Relaxed point defects in Ag2ZnSnTeS3 (Cm)

Each is one defect in a periodic cell, named by the atoms that it adds and removes. Nearby atoms may have rearranged, and its site needn't be the most stable one. Unless it was free, the lattice is the bulk crystal's, which may come from another functional.

Te in place of one Ag atom (Ag11S18Sn6Te7Zn6, charge +1), loosely relaxed in r2SCAN+rVV10:
48
Lattice="8.107 -3.8902 6.1826 -8.1132 3.8902 6.1965 -8.1101 -7.7804 0.0069" pbc="T T T"
S -2.151 -2.033 1.488
S -5.971 -5.866 1.705
Zn -1.897 -3.936 2.822
Zn -5.909 -7.941 3.005
Sn -6.108 -3.7 3.039
Sn -2.125 -0.207 3.099
S -0.035 -3.876 4.222
S -3.995 -7.823 4.269
Te 0.15 -7.843 4.32
S -8.133 -3.841 4.327
S -4.2 -0.062 4.28
Te 4.286 -3.968 4.513
Te -12.091 -3.886 4.544
Te -7.98 -7.77 4.619
Te -3.892 -3.926 4.574
Te -7.995 0.14 4.569
Ag -0.032 -5.666 5.987
Ag -12.299 -1.553 6.097
Ag -4.132 1.602 6.137
Ag -3.883 -9.51 6.153
Ag -3.905 -6.217 6.188
Ag 3.9 -6.223 6.161
Ag -8.108 -5.492 6.226
Ag 0.086 -2.277 6.2
Ag -8.22 -2.098 6.174
Ag -4.076 -1.68 6.23
Ag -8.151 2.341 6.392
Te 0.006 -10.308 6.696
S -5.988 -5.787 7.53
S -10.183 -5.843 7.566
S -10.266 -1.879 7.597
S -6.129 -1.917 7.601
S -1.982 -1.907 7.583
S 2.172 -1.948 7.586
S -1.925 -5.829 7.677
S 1.938 -5.749 7.653
S -6.036 1.939 7.728
S -2.054 -9.725 7.94
Zn -5.958 -3.852 8.871
Zn -1.884 0.041 8.904
Sn -6.106 -7.721 8.997
Sn -10.163 -3.873 9.007
Zn 2.09 -3.816 8.995
Sn -2.057 -3.822 9.095
Zn -1.895 -7.584 9.165
Sn -6.086 -0.042 9.152
S -4.136 -3.864 10.324
S -0.019 -0.034 10.273

Te in place of one Zn atom (Ag12S18Sn6Te7Zn5, charge +2), loosely relaxed in r2SCAN+rVV10:
48
Lattice="8.107 -3.8902 6.1826 -8.1132 3.8902 6.1965 -8.1101 -7.7804 0.0069" pbc="T T T"
S -6.292 -5.566 1.298
S -2.07 -1.99 1.48
Te -5.485 -7.785 2.715
Zn -2.001 -3.909 2.823
Sn -6.211 -3.731 2.928
Sn -1.973 -0.03 2.896
S -0.136 -3.871 4.219
S -8.228 -3.934 4.254
S -3.9 0.025 4.345
Te -7.645 -7.82 4.522
S -3.763 -7.778 4.55
Te -4.017 -3.924 4.519
Te 4.109 -3.864 4.46
Te 0.304 -7.682 4.601
Te -12.084 -3.862 4.62
Te -7.865 -0.114 4.59
Ag -0.222 -9.964 6.035
Ag -8.347 2.168 6.008
Ag 4.003 -6.122 6.116
Ag -8.137 -5.515 6.183
Ag 0.041 -5.382 6.234
Ag -8.192 -2.384 6.247
Ag 0.033 -2.345 6.197
Ag -4.078 -1.691 6.188
Ag -12.271 -1.566 6.202
Ag -4.125 -9.581 6.306
Ag -4.16 1.691 6.265
Ag -4.084 -5.993 6.354
S -6.328 1.691 7.482
S -6.087 -2.116 7.634
S -1.991 -1.914 7.622
S -2.032 -9.699 7.72
S -1.972 -5.863 7.676
S -10.153 -5.833 7.668
S -6.141 -5.844 7.717
S 2.089 -5.658 7.685
S -10.217 -1.949 7.682
S 2 -1.976 7.756
Zn -5.813 -3.954 9.044
Zn -1.966 -0.004 8.968
Zn -1.988 -7.761 9.056
Sn -9.934 -3.881 9.137
Sn -1.928 -3.878 9.109
Zn 2.324 -3.845 9.132
Sn -6.23 -0.17 9.086
Sn -6.18 -7.785 9.194
S -3.954 -3.879 10.418
S -0.156 0.009 10.423

Te in place of one Zn atom (Ag12S18Sn6Te7Zn5, charge +1, atomic moments summing to 0.6 μB), loosely relaxed in r2SCAN+rVV10:
48
Lattice="8.107 -3.8902 6.1826 -8.1132 3.8902 6.1965 -8.1101 -7.7804 0.0069" pbc="T T T"
S -6.194 -5.55 1.314
S -2.072 -1.974 1.506
Te -5.334 -7.767 2.529
Zn -1.964 -3.897 2.82
Sn -6.198 -3.725 2.96
Sn -2.036 -0.021 2.971
S -0.119 -3.915 4.23
S -8.213 -3.902 4.268
S -4.048 0.007 4.295
Te -7.894 -7.832 4.541
S -3.748 -7.792 4.481
Te -3.982 -3.925 4.529
Te 4.125 -3.871 4.493
Te 0.329 -7.734 4.617
Te -12.088 -3.863 4.606
Te -7.927 -0.056 4.599
Ag -0.188 -10.007 6.124
Ag -8.17 -5.593 6.142
Ag -8.304 2.227 6.102
Ag 4.027 -6.128 6.15
Ag 0.009 -5.435 6.231
Ag -8.167 -2.34 6.245
Ag -0.046 -2.302 6.166
Ag -4.069 -1.672 6.174
Ag -12.176 -1.53 6.165
Ag -4.063 1.648 6.224
Ag -4.126 -9.559 6.308
Ag -4.091 -6.034 6.323
S -6.23 1.674 7.503
S -6.074 -2.092 7.641
S -2.052 -9.704 7.735
S -1.995 -5.873 7.682
S -10.124 -5.84 7.697
S -6.147 -5.841 7.692
S 2.063 -5.681 7.675
S 1.958 -1.961 7.713
S -10.173 -1.941 7.695
S -2.02 -1.913 7.654
Zn -5.848 -3.953 9.022
Zn -1.944 -0.004 9.001
Zn -1.967 -7.773 9.062
Sn -9.909 -3.883 9.147
Sn -1.974 -3.884 9.108
Zn 2.204 -3.834 9.086
Sn -6.205 -0.165 9.123
Sn -6.171 -7.782 9.17
S -4 -3.848 10.402
S -0.12 0.013 10.439

Ag in place of one S atom (Ag13S17Sn6Te6Zn6, charge +1), relaxed in r2SCAN+rVV10:
48
Lattice="8.107 -3.8902 6.1826 -8.1132 3.8902 6.1965 -8.1101 -7.7804 0.0069" pbc="T T T"
S -6.039 -5.733 1.206
S -1.98 -1.994 1.523
Zn -6.162 -7.667 2.347
Zn -1.872 -4.002 2.747
Sn -6.122 -3.898 2.84
Sn -2.476 -7.75 2.978
Sn -1.926 -0.092 3.035
Ag -4.677 -8.74 4.235
S -8.116 -3.88 4.187
S -0.044 -3.858 4.19
S -3.994 -0.132 4.297
Te -3.908 -4.205 4.447
Te -7.641 -7.761 4.526
Te -0.098 -7.719 4.486
Te 4.189 -3.747 4.457
Te -12.016 -3.869 4.579
Te -7.947 -0.053 4.64
Ag -0.087 -9.982 6.051
Ag -8.125 -5.472 6.096
Ag 0.144 -5.517 6.133
Ag -0.105 -2.254 6.129
Ag -4.065 -1.95 6.075
Ag -11.989 -1.474 6.07
Ag -3.82 1.578 6.111
Ag 4.12 -6.074 6.172
Ag -8.064 -2.373 6.222
Ag -8.11 2.22 6.244
Ag -4.081 -5.799 6.639
Ag 4.062 -2.17 6.698
S -5.942 1.934 7.521
S -10.025 -5.812 7.648
S -10.095 -1.98 7.603
S -1.869 -5.836 7.685
S 2.119 -5.749 7.684
S -6.026 -2.014 7.663
S -2.044 -1.911 7.652
S -1.873 -9.767 7.795
S -6.219 -5.813 7.769
S 1.89 -1.987 7.76
Zn -1.834 0.059 8.907
Zn -1.916 -7.763 9.041
Sn -6.17 -0.012 9.03
Zn -6.109 -3.876 9.124
Sn -2.018 -3.854 9.145
Zn 2.188 -3.898 9.123
Sn -6.157 -7.781 9.209
S -4.11 -3.73 10.384
S -0.103 -0.075 10.463

Ag in place of one S atom (Ag13S17Sn6Te6Zn6, charge -1), loosely relaxed in r2SCAN+rVV10:
48
Lattice="8.107 -3.8902 6.1826 -8.1132 3.8902 6.1965 -8.1101 -7.7804 0.0069" pbc="T T T"
S -6.145 -5.857 1.243
S -2.155 -1.949 1.506
Zn -6.088 -7.834 2.428
Zn -1.887 -3.936 2.636
Sn -6.157 -3.978 2.832
Zn -5.874 -0.135 2.998
Sn -1.766 0.075 3.038
S -0.08 -3.688 4.135
S -8.169 -4.123 4.167
Ag -4.29 -6.947 4.258
S -3.985 -0.24 4.263
Te -0.038 -7.701 4.497
Te -3.922 -4.164 4.466
Te 4.154 -3.616 4.526
Te -11.993 -3.887 4.598
Te -7.945 -0.097 4.649
Te -6.701 -7.975 4.916
Ag -8.07 -5.84 6.007
Ag 0.016 -5.389 6.013
Ag -3.915 1.498 6.042
Ag 3.983 -5.9 6.126
Ag -7.92 -2.497 6.077
Ag -0.286 -9.911 6.162
Ag -4.36 -9.013 6.185
Ag -4.06 -1.824 6.163
Ag -12.05 -1.596 6.209
Ag -0.007 -2.402 6.313
Ag -8.288 2.168 6.252
Ag -4.126 -6 6.848
S -6.03 1.882 7.435
S -10.017 -5.953 7.55
S -9.937 -1.938 7.501
S -2.317 -9.631 7.569
S -1.865 -5.798 7.717
S 1.971 -5.832 7.677
S -6.035 -2.01 7.736
S -2.034 -1.926 7.717
S 1.974 -2.085 7.921
S -6.277 -5.802 7.953
Zn -1.952 -7.829 8.936
Sn -10.397 -3.922 8.982
Zn -1.91 0.041 9.021
Sn -6.118 0.05 9.071
Sn -2.026 -3.861 9.221
Zn -6.022 -3.848 9.217
Sn -6.188 -7.852 9.305
S -4.085 -3.796 10.503
S -0.143 -0.036 10.556

Ag in place of one S atom (Ag13S17Sn6Te6Zn6, charge -3), loosely relaxed in r2SCAN+rVV10:
48
Lattice="8.107 -3.8902 6.1826 -8.1132 3.8902 6.1965 -8.1101 -7.7804 0.0069" pbc="T T T"
S -6.016 -5.571 1.205
S -2.118 -1.956 1.623
Zn -6.002 -7.539 2.345
Zn -1.9 -3.912 2.872
Sn -6.149 -3.825 2.892
Sn -1.792 -0.016 3.281
Ag -4.274 -8.748 4.139
S -8.223 -4.056 4.115
S -4.153 -0.092 4.224
Te 0.041 -7.7 4.417
Te 4.029 -3.707 4.363
Te -3.979 -4.18 4.523
S -0.324 -3.7 4.519
Te -11.921 -3.887 4.66
Te -8.117 -0.104 4.656
Te -6.615 -7.602 4.852
Ag -0.178 -1.686 5.974
Ag -4.227 -6.576 6.101
Ag -0.111 -5.569 6.147
Ag -7.9 -2.509 6.108
Ag -3.94 -1.785 6.052
Ag -11.905 -1.483 6.135
Ag -0.136 -9.835 6.164
Ag -7.822 -5.488 6.224
Ag -3.799 1.435 6.17
Ag 4.016 -5.805 6.258
Ag -8.269 2.132 6.344
Ag 3.855 -1.96 6.691
S -5.92 2.339 7.249
S -5.909 -2.298 7.518
S -9.869 -5.921 7.558
S -2.179 -5.821 7.607
S -9.914 -1.866 7.602
S -2.057 -9.725 7.724
S 1.911 -5.705 7.692
S -2.02 -1.815 7.707
S 1.725 -1.995 7.918
S -5.961 -5.903 7.992
Sn -6.515 0.08 8.767
Zn -2.022 -7.752 8.925
Sn -10.362 -3.874 8.998
Zn -5.934 -3.882 9.127
Sn -2.119 -3.84 9.087
Zn -1.905 0.1 9.071
Zn 2.033 -3.905 9.187
Sn -6.154 -7.844 9.411
S -4.078 -3.644 10.516
S -0.14 -0.021 10.611

Ag in place of one Te atom (Ag13S18Sn6Te5Zn6, charge +1), loosely relaxed in r2SCAN+rVV10:
48
Lattice="8.107 -3.8902 6.1826 -8.1132 3.8902 6.1965 -8.1101 -7.7804 0.0069" pbc="T T T"
S -6.105 -5.857 1.46
S -2.065 -1.934 1.5
Zn -5.732 -7.781 2.632
Zn -1.929 -3.836 2.815
Sn -6.096 -3.904 2.958
Sn -1.868 -0.01 3.06
S -0.038 -3.643 4.24
S -4.045 -0.006 4.209
S -4.153 -7.768 4.265
S -8.151 -4.14 4.259
Te 0.105 -7.774 4.547
Te -7.957 -0.017 4.54
Te -12.034 -3.863 4.585
Te -3.906 -3.891 4.585
Te 4.204 -3.923 4.562
Ag -7.783 -7.781 4.655
Ag -0.014 -5.418 6.04
Ag -8.179 -2.348 6.048
Ag -4.103 1.595 6.141
Ag -0.092 -10.065 6.201
Ag -4.042 -9.44 6.178
Ag -3.957 -6.152 6.244
Ag 3.994 -6.204 6.205
Ag -12.134 -1.577 6.214
Ag -4.167 -1.573 6.177
Ag -8.203 2.263 6.183
Ag -8.105 -5.447 6.327
Ag 0.011 -2.34 6.311
S -6.053 -5.845 7.647
S -2.066 -1.902 7.643
S -2.054 -9.739 7.715
S -10.18 -5.878 7.667
S -1.922 -5.883 7.686
S 1.973 -5.842 7.667
S -10.093 -1.906 7.683
S -6.167 -1.947 7.661
S 2.049 -1.946 7.656
S -6.124 1.97 7.652
Zn -1.933 -7.829 9.023
Zn -5.999 -3.873 9.001
Zn 2.198 -3.922 9.008
Zn -1.904 -0.009 9.03
Sn -10.2 -3.884 9.118
Sn -2.065 -3.892 9.111
Sn -6.099 0.007 9.13
Sn -6.123 -7.783 9.157
S -4.122 -3.891 10.397
S -0.052 0.005 10.432

Ag in place of one Te atom (Ag13S18Sn6Te5Zn6, charge -1), loosely relaxed in r2SCAN+rVV10:
48
Lattice="8.107 -3.8902 6.1826 -8.1132 3.8902 6.1965 -8.1101 -7.7804 0.0069" pbc="T T T"
S -5.958 -5.922 1.379
S -2.031 -1.909 1.489
Zn -5.312 -7.775 2.694
Zn -1.819 -3.881 2.704
Sn -6.015 -3.975 2.854
Sn -1.995 0 3.101
S -8.053 -4.164 4.177
S 0.041 -3.619 4.187
S -4.181 -0.141 4.223
Te -0.208 -7.766 4.451
Te -3.807 -4.058 4.485
Te 4.296 -3.725 4.499
Ag -7.972 -7.762 4.619
Te -11.956 -3.882 4.598
Te -8.05 -0.044 4.563
S -5.619 -7.739 4.911
Ag -0.061 -5.445 5.968
Ag -7.981 -2.435 6.028
Ag -4.101 -1.779 6.14
Ag -3.933 1.507 6.097
Ag -0.022 -9.943 6.23
Ag -4.066 -9.248 6.189
Ag -3.983 -6.31 6.211
Ag 4.027 -5.973 6.216
Ag -11.976 -1.503 6.154
Ag -8.096 2.229 6.245
Ag -7.856 -5.431 6.291
Ag 0.041 -2.36 6.3
S -9.956 -5.977 7.5
S 1.937 -5.851 7.638
S -9.925 -1.884 7.562
S -5.954 2.023 7.604
S -2.095 -9.736 7.677
S -1.964 -5.87 7.672
S -6.076 -1.946 7.726
S -2.034 -1.936 7.66
S 2.029 -1.987 7.779
S -5.959 -5.755 7.865
Sn -10.624 -3.924 8.936
Zn -1.886 -7.84 8.989
Zn 2.08 -3.957 9.044
Zn -1.793 0.024 8.967
Sn -2.154 -3.898 9.137
Sn -6.014 0.087 9.089
Sn -6.093 -7.785 9.223
Zn -6.149 -3.818 9.182
S -4.179 -3.738 10.47
S -0.022 0.001 10.502

Ag in place of one Zn atom (Ag13S18Sn6Te6Zn5, charge -1), relaxed in r2SCAN+rVV10:
48
Lattice="8.107 -3.8902 6.1826 -8.1132 3.8902 6.1965 -8.1101 -7.7804 0.0069" pbc="T T T"
S -6.075 -5.7 1.357
S -2.028 -1.966 1.494
Ag -6.02 -7.784 2.772
Zn -1.909 -3.888 2.831
Sn -6.118 -3.847 2.868
Sn -2.053 -0.023 2.992
S -8.128 -3.897 4.223
S -0.031 -3.883 4.208
S -4.118 -0.008 4.243
S -4.027 -7.781 4.327
Te -3.933 -3.895 4.53
Te 4.164 -3.886 4.523
Te 0.202 -7.78 4.569
Te -12.021 -3.898 4.587
Te -7.981 -0.016 4.575
Te -8.046 -7.775 4.66
Ag -0.069 -10.04 6.197
Ag -4.047 -9.415 6.222
Ag -4.032 -6.149 6.215
Ag 4.04 -6.125 6.186
Ag -8.13 -5.48 6.212
Ag -0.018 -5.487 6.161
Ag -8.132 -2.313 6.199
Ag -0.027 -2.297 6.191
Ag -12.127 -1.593 6.183
Ag -4.062 -1.641 6.178
Ag -3.997 1.572 6.203
Ag -8.158 2.262 6.185
S -6.08 1.803 7.545
S -2.029 -9.728 7.716
S -1.995 -5.871 7.683
S -10.109 -5.831 7.726
S -6.06 -5.828 7.68
S 2.03 -5.723 7.657
S -6.066 -2.056 7.655
S 2.027 -1.958 7.674
S -10.117 -1.929 7.699
S -2.023 -1.923 7.686
Zn -1.903 -7.799 9.042
Zn -5.931 -3.925 9.036
Zn 2.137 -3.858 9.038
Zn -1.907 0.008 9.036
Sn -6.111 -7.784 9.143
Sn -2.045 -3.897 9.124
Sn -6.128 -0.05 9.058
Sn -10.16 -3.873 9.206
S -4.069 -3.875 10.43
S -0.039 0.002 10.439

Ag in place of one Sn atom (Ag13S18Sn5Te6Zn6, charge -3), loosely relaxed in r2SCAN+rVV10:
48
Lattice="8.107 -3.8902 6.1826 -8.1132 3.8902 6.1965 -8.1101 -7.7804 0.0069" pbc="T T T"
S -6.06 -5.904 1.512
S -2.027 -1.907 1.478
Zn -1.866 -3.914 2.73
Zn -5.816 -7.791 2.936
Sn -6.087 -3.925 2.935
Sn -2.054 0.031 2.954
S -0.038 -3.863 4.226
S -4.117 -0.017 4.222
S -4.086 -7.78 4.334
S -8.123 -3.896 4.257
Te -7.951 -7.774 4.53
Te -3.871 -3.891 4.533
Te 4.214 -3.9 4.529
Te 0.094 -7.785 4.554
Te -12.046 -3.897 4.59
Te -7.943 -0.008 4.572
Ag -0.019 -5.583 6.138
Ag 0.006 -9.97 6.167
Ag -4.114 -9.383 6.187
Ag -4.105 -6.183 6.2
Ag 4.024 -6.159 6.171
Ag -8.145 -5.545 6.228
Ag -8.151 -2.283 6.231
Ag -0.031 -2.243 6.174
Ag -12.141 -1.558 6.226
Ag -4.071 -1.648 6.186
Ag -4.05 1.546 6.21
Ag -8.11 2.286 6.2
S -10.147 -5.972 7.593
S -10.13 -1.815 7.607
S -2.034 -9.688 7.671
S -2.013 -5.877 7.683
S -6.072 -5.77 7.715
S 2.026 -5.817 7.684
S -6.059 -1.969 7.693
S -2.016 -1.979 7.69
S 2.011 -1.971 7.694
S -6.07 1.985 7.693
Zn -1.886 0.041 8.936
Zn -1.904 -7.792 9.047
Ag -10.197 -3.9 9.03
Zn 2.139 -3.902 9.016
Sn -6.125 -7.751 9.134
Zn -6.075 -3.864 9.146
Sn -6.11 0.006 9.131
Sn -2.06 -3.926 9.152
S -4.108 -3.893 10.412
S -0.052 -0.013 10.423

Ag in place of one Sn atom (Ag13S18Sn5Te6Zn6, charge -2, atomic moments summing to 0.7 μB), relaxed in r2SCAN+rVV10:
48
Lattice="8.107 -3.8902 6.1826 -8.1132 3.8902 6.1965 -8.1101 -7.7804 0.0069" pbc="T T T"
S -6.028 -5.879 1.492
S -2.005 -1.919 1.491
Zn -1.872 -3.907 2.77
Zn -5.832 -7.77 2.9
Sn -6.096 -3.907 2.939
Sn -2.049 0.022 2.955
S -4.112 -0.028 4.224
S -4.079 -7.828 4.309
S -8.124 -3.892 4.262
S -0.037 -3.882 4.252
Te -7.94 -7.774 4.526
Te 0.039 -7.815 4.525
Te 4.207 -3.879 4.543
Te -12.038 -3.901 4.599
Te -3.897 -3.922 4.558
Te -7.976 -0.007 4.556
Ag -0.028 -5.635 6.143
Ag 0.039 -9.982 6.192
Ag -4.088 -9.382 6.203
Ag -4.147 -6.246 6.165
Ag 4.045 -6.156 6.201
Ag -8.131 -5.559 6.219
Ag -8.178 -2.277 6.223
Ag -0.028 -2.238 6.173
Ag -4.077 -1.649 6.191
Ag -12.115 -1.536 6.179
Ag -4.004 1.529 6.213
Ag -8.088 2.277 6.203
S -10.11 -5.966 7.615
S -10.138 -1.798 7.619
S -2.017 -9.691 7.682
S -2.044 -5.883 7.67
S -6.066 -5.765 7.721
S 2.021 -5.81 7.678
S -6.08 -1.957 7.69
S -2.015 -1.96 7.682
S 2.013 -1.96 7.695
S -6.044 1.986 7.683
Ag -10.236 -3.874 8.994
Zn 2.124 -3.893 9.022
Zn -1.869 0.036 8.958
Zn -1.908 -7.785 9.054
Sn -6.12 -7.749 9.143
Sn -2.076 -3.92 9.122
Zn -6.08 -3.849 9.134
Sn -6.122 0.015 9.132
S -4.117 -3.836 10.413
S -0.041 -0.009 10.445

Zn in place of one S atom (Ag12S17Sn6Te6Zn7, charge +2), loosely relaxed in r2SCAN+rVV10:
48
Lattice="8.107 -3.8902 6.1826 -8.1132 3.8902 6.1965 -8.1101 -7.7804 0.0069" pbc="T T T"
S -6.054 -5.82 1.253
S -1.929 -1.848 1.508
Zn -6.532 -7.709 2.4
Zn -1.791 -3.832 2.681
Sn -6.137 -3.933 2.821
Sn -2.062 0.004 3.092
Sn -2.569 -7.285 3.178
S -0.068 -3.885 4.236
S -8.122 -3.827 4.159
Te -3.865 -4.361 4.327
Te 4.223 -3.629 4.393
S -4.109 -0.311 4.351
Te -7.838 -7.812 4.588
Te -0.18 -7.696 4.571
Te -12.018 -3.833 4.62
Te -7.981 -0.03 4.744
Ag -3.629 1.539 5.896
Ag -8.046 -5.437 6.033
Ag -0.113 -9.995 6.132
Ag -4.036 -2.22 6.082
Ag -12.012 -1.462 6.133
Ag 0.088 -5.509 6.228
Ag -7.97 -2.425 6.232
Ag -0.067 -2.312 6.199
Ag -8.095 2.337 6.185
Ag 4.141 -6.094 6.268
Ag 3.992 -2.24 6.706
Ag -4.126 -5.406 6.832
S -9.975 -5.865 7.639
S -10.009 -1.841 7.566
S -5.914 1.918 7.626
S 2.112 -5.754 7.711
S -5.995 -2.056 7.713
S -2.058 -1.989 7.678
S -1.965 -9.706 7.804
S -6.284 -5.761 7.829
S -1.913 -5.766 7.767
S 1.871 -2.01 7.815
Zn -11.978 -5.575 8.749
Zn -1.716 -0.037 8.842
Zn -1.955 -7.72 9.048
Sn -6.192 -0.107 9.126
Sn -6.115 -7.775 9.204
Zn -6.177 -3.858 9.212
Zn 2.096 -3.919 9.177
Sn -2.06 -3.836 9.28
S -0.066 0.023 10.445
S -4.178 -3.676 10.481

Zn in place of one S atom (Ag12S17Sn6Te6Zn7, charge -2), loosely relaxed in r2SCAN+rVV10:
48
Lattice="8.107 -3.8902 6.1826 -8.1132 3.8902 6.1965 -8.1101 -7.7804 0.0069" pbc="T T T"
S -5.928 -5.723 1.215
S -2.149 -1.968 1.563
Zn -6.025 -7.723 2.302
Zn -1.913 -3.93 2.767
Sn -6.085 -3.912 2.866
Sn -1.776 -0.142 3.324
S -8.137 -4.159 4.123
S -4.15 -0.14 4.204
S -0.176 -3.706 4.259
Zn -4.167 -8.726 4.389
Te -0.024 -7.76 4.437
Te -3.908 -4.174 4.529
Te -8.134 -0.122 4.566
Te -11.931 -3.884 4.66
Te 4.451 -3.448 4.666
Te -6.496 -7.725 4.828
Ag -11.966 -1.369 5.925
Ag -0.219 -5.485 6.017
Ag -8.199 -2.513 6.005
Ag -0.102 -1.888 5.957
Ag -4.207 -6.574 6.111
Ag -4.082 -1.794 6.102
Ag -4.039 1.451 6.12
Ag -0.048 -9.926 6.202
Ag 3.952 -5.859 6.239
Ag -7.905 -5.502 6.241
Ag -8.355 2.141 6.194
Ag -4.107 -9.491 6.956
S -6.174 -2.265 7.39
S -6.14 1.995 7.422
S -10.014 -5.924 7.485
S -2.16 -5.871 7.609
S 1.844 -5.806 7.63
S -10.106 -1.941 7.574
S -2.029 -1.797 7.624
S -1.892 -9.797 7.86
S -5.996 -5.879 7.916
S 1.767 -2.028 7.875
Zn -1.942 -7.783 8.978
Sn -10.424 -3.941 8.998
Zn -6.061 -3.842 9.034
Sn -2.145 -3.822 9.014
Sn -6.101 -0.144 9.029
Zn -1.822 0.11 9.002
Zn 2.063 -3.996 9.112
Sn -6.107 -7.844 9.335
S -4.153 -3.495 10.373
S -0.069 -0.003 10.539

Zn in place of one Te atom (Ag12S18Sn6Te5Zn7, charge -2), loosely relaxed in r2SCAN+rVV10:
48
Lattice="8.107 -3.8902 6.1826 -8.1132 3.8902 6.1965 -8.1101 -7.7804 0.0069" pbc="T T T"
S -2.033 -1.813 1.448
S -6.192 -5.953 1.618
Zn -1.887 -3.71 2.752
Sn -6.094 -3.883 2.876
Sn -2.065 0.011 3.183
Zn -6.18 -7.725 3.375
S -4.054 -7.614 4.238
S -4.349 0.137 4.196
S -8.091 -3.995 4.298
Te 4.401 -3.811 4.347
S -0.014 -3.581 4.255
Te -0.13 -7.791 4.407
Te -3.903 -3.781 4.52
Te -8.01 0.049 4.552
Te -12.004 -3.923 4.678
Zn -8.069 -7.727 4.903
Ag -0.207 -5.489 5.927
Ag -3.919 -9.293 6.047
Ag -4.384 -1.499 6.085
Ag -0.076 -9.963 6.161
Ag -3.771 -6.105 6.163
Ag 4.027 -5.945 6.178
Ag -8.21 -2.251 6.158
Ag -7.683 -5.356 6.294
Ag -12.267 -1.66 6.342
Ag -8.015 2.321 6.278
Ag -0.047 -2.332 6.416
Ag -3.859 1.587 6.416
S -9.556 -6.987 6.707
S 1.903 -5.823 7.556
S -2.244 -2.289 7.643
S 2.106 -1.913 7.574
S -2.09 -9.755 7.718
S -10.137 -1.721 7.685
S -1.89 -5.991 7.812
S -5.785 -5.745 7.797
S -6.173 -1.919 7.773
S -5.977 2.132 7.791
Sn -10.401 -4.098 8.642
Zn -1.689 -0.286 8.73
Zn 2.046 -3.908 8.9
Zn -1.901 -7.944 9.096
Sn -6.032 -7.79 9.141
Sn -6.069 0.112 9.135
Zn -6.082 -3.834 9.19
Sn -2.196 -4.067 9.279
S -0.006 -0.024 10.352
S -4.221 -3.877 10.594

Zn in place of one Te atom (Ag12S18Sn6Te5Zn7, charge -4), loosely relaxed in r2SCAN+rVV10:
48
Lattice="8.107 -3.8902 6.1826 -8.1132 3.8902 6.1965 -8.1101 -7.7804 0.0069" pbc="T T T"
S -2.161 -1.809 1.324
S -6.132 -5.884 1.579
Zn -1.903 -3.562 2.822
Sn -6.204 -3.87 2.933
Sn -1.996 0.054 3.012
Zn -5.853 -7.672 3.215
S -4.234 0.191 4.105
Zn 0.275 -0.893 4.174
S -3.862 -7.523 4.34
Te 4.104 -3.783 4.336
Te 0.045 -7.558 4.442
S -8.15 -4.214 4.385
Te -3.957 -3.791 4.493
Te -7.964 -0.004 4.645
Te -11.97 -3.972 4.735
S -0.473 -3.014 4.654
Ag -7.352 -6.533 5.432
Ag -0.233 -5.217 5.902
Ag -4.137 -9.361 6.045
Ag 3.859 -5.961 6.036
Ag -4.079 -1.405 6.006
Ag -0.037 -9.785 6.125
Ag -8.08 -2.372 6.167
Ag -3.979 -5.974 6.33
Ag -7.983 2.278 6.419
Ag -12.088 -1.735 6.463
Ag -3.801 1.485 6.526
Ag -0.246 -1.291 6.722
S -9.525 -6.797 7.021
S -5.91 -2.282 7.454
S -2.11 -9.664 7.621
S 1.83 -5.82 7.594
S 2.012 -1.923 7.668
S -9.947 -1.587 7.746
S -6.062 -5.914 7.76
S -1.918 -5.949 7.831
S -5.874 2.198 7.758
S -2.31 -2.2 7.899
Sn -10.234 -3.973 8.696
Zn 2.039 -3.927 8.945
Zn -6.006 -3.914 9.035
Sn -6.461 -0.133 8.957
Zn -1.872 -0.115 9.004
Zn -1.899 -7.92 9.106
Sn -6.07 -7.82 9.257
Sn -2.185 -4.068 9.361
S -0.026 -0.004 10.526
S -4.251 -4.054 10.613

Zn in place of one Te atom (Ag12S18Sn6Te5Zn7, charge +1, atomic moments summing to 0.7 μB), relaxed in r2SCAN+rVV10:
48
Lattice="8.107 -3.8902 6.1826 -8.1132 3.8902 6.1965 -8.1101 -7.7804 0.0069" pbc="T T T"
S -6.092 -5.894 1.523
S -2.096 -1.92 1.504
Zn -5.725 -7.777 2.804
Zn -1.927 -3.824 2.814
Sn -6.103 -3.911 2.977
Sn -1.973 0.003 3.084
S -3.99 -7.756 4.265
S -8.161 -4.134 4.282
S -0.048 -3.643 4.262
S -4.118 -0.009 4.278
Zn -7.712 -7.803 4.592
Te 0.189 -7.787 4.564
Te -12.024 -3.851 4.609
Te -3.908 -3.889 4.587
Te 4.202 -3.938 4.564
Te -7.952 0.019 4.559
Ag 0.003 -5.429 6.047
Ag -8.167 -2.321 6.043
Ag -4.045 -9.423 6.141
Ag 3.981 -6.244 6.192
Ag -3.939 -6.144 6.245
Ag -8.045 -5.618 6.241
Ag 0.082 -2.184 6.241
Ag -4.139 -1.61 6.226
Ag -4.128 1.628 6.182
Ag -8.201 2.294 6.233
Ag -0.084 -10.072 6.253
Ag -12.142 -1.566 6.253
S -10.131 -5.892 7.638
S -2.011 -1.886 7.628
S -2.08 -9.729 7.72
S -6.017 -5.852 7.656
S -1.899 -5.876 7.693
S 1.982 -5.845 7.686
S -10.066 -1.896 7.686
S -6.164 -1.946 7.676
S 2.092 -1.947 7.68
S -6.121 2.013 7.719
Zn -1.933 -7.822 9.029
Zn -5.949 -3.883 8.994
Zn 2.181 -3.916 9.02
Zn -1.9 0 9.033
Sn -10.088 -3.895 9.097
Sn -2.029 -3.877 9.101
Sn -6.105 0.013 9.143
Sn -6.11 -7.78 9.179
S -4.079 -3.907 10.387
S -0.049 0.018 10.448
